Relaxed structures from a DFT study of gaseous GeF(dmamp); name: (1-dimethylamino-2-methyl-2-propoxo)fluorogermanium

They can include metastable forms and fragments. An ion may have rearranged or come apart. Learned potentials proposed many of the starting structures.

The neutral form of GeF(dmamp) (6 C, 1 F, 1 Ge, 14 H, 1 N and 1 O atoms, singlet), relaxed in ωB97X-D3(BJ):
24
pbc="F F F"
Ge -0.599 -1.373 1.77
F 1.045 -0.899 2.366
O -0.166 -1.793 0.056
C 0.557 -0.853 -0.723
C 2.038 -1.244 -0.751
C -0.009 -0.881 -2.148
C 0.419 0.561 -0.076
N -0.699 0.609 0.891
C -2.01 0.726 0.234
C -0.511 1.676 1.884
H 2.428 -1.296 0.276
H 2.632 -0.513 -1.325
H 2.152 -2.232 -1.222
H -1.066 -0.576 -2.174
H 0.56 -0.212 -2.813
H 0.057 -1.905 -2.544
H 0.284 1.345 -0.842
H 1.328 0.788 0.494
H -2.798 0.739 1.001
H -2.069 1.653 -0.362
H -2.172 -0.141 -0.417
H -1.337 1.644 2.609
H 0.433 1.506 2.416
H -0.497 2.669 1.401

The cation of GeF(dmamp) (6 C, 1 F, 1 Ge, 14 H, 1 N and 1 O atoms, charge +1, doublet), relaxed in ωB97X-D3(BJ):
24
pbc="F F F"
Ge -0.248 -0.677 1.95
F -1.356 0.036 3.053
O 1.03 0.45 1.539
C 1.233 0.5 0.1
C 1.94 1.817 -0.197
C 2.087 -0.693 -0.325
C -0.178 0.526 -0.538
N -1.12 -0.437 0.137
C -1.237 -1.732 -0.596
C -2.48 0.164 0.3
H 1.365 2.667 0.199
H 2.066 1.945 -1.283
H 2.934 1.821 0.271
H 1.637 -1.657 -0.032
H 2.245 -0.7 -1.414
H 3.067 -0.633 0.169
H -0.145 0.301 -1.613
H -0.598 1.53 -0.399
H -1.861 -2.424 -0.015
H -1.709 -1.549 -1.572
H -0.245 -2.172 -0.749
H -3.131 -0.55 0.82
H -2.41 1.085 0.891
H -2.891 0.385 -0.695

The anion of GeF(dmamp) (6 C, 1 F, 1 Ge, 14 H, 1 N and 1 O atoms, charge -1, doublet), relaxed in ωB97X-D3(BJ):
24
pbc="F F F"
Ge 2.285 -2.331 0.661
F 2.863 -0.64 1.186
O 0.66 -1.786 -0.103
C 0.384 -0.654 -0.895
C 1.54 -0.37 -1.87
C -0.895 -0.96 -1.687
C 0.183 0.616 -0.034
N -1.019 0.631 0.806
C -1.318 1.981 1.241
C -0.901 -0.255 1.96
H 2.449 -0.092 -1.316
H 1.283 0.444 -2.571
H 1.763 -1.281 -2.448
H -1.714 -1.196 -0.992
H -1.204 -0.1 -2.307
H -0.72 -1.829 -2.341
H 0.095 1.472 -0.727
H 1.099 0.761 0.572
H -2.239 1.984 1.848
H -0.504 2.429 1.858
H -1.482 2.636 0.369
H -1.851 -0.25 2.522
H -0.674 -1.273 1.624
H -0.083 0.06 2.644
